Relaxed surfaces of La2SbN (P4/nmm)

Miller indices refer to the conventional cell with roughly a = 4.8 Å, c = 9.2 Å. A slab's termination, or an adsorbate's site, needn't be the most stable one. Unless it was free, the lattice is the bulk crystal's, which may come from another functional.

A (001) slab (8 La, 4 N and 4 Sb atoms), relaxed in r2SCAN+rVV10:
16
Lattice="4.7751 0 0 0 4.7751 0 0 0 31.2775" pbc="T T F"
La 1.194 1.194 7.874
Sb 3.581 3.581 8.122
N 1.194 1.194 10.068
La 3.581 1.194 10.936
La 1.194 3.581 10.936
N 3.581 3.581 11.793
Sb 1.194 1.194 13.74
La 3.581 3.581 14.051
La 1.194 1.194 17.226
Sb 3.581 3.581 17.537
N 1.194 1.194 19.485
La 3.581 1.194 20.341
La 1.194 3.581 20.341
N 3.581 3.581 21.209
Sb 1.194 1.194 23.155
La 3.581 3.581 23.404
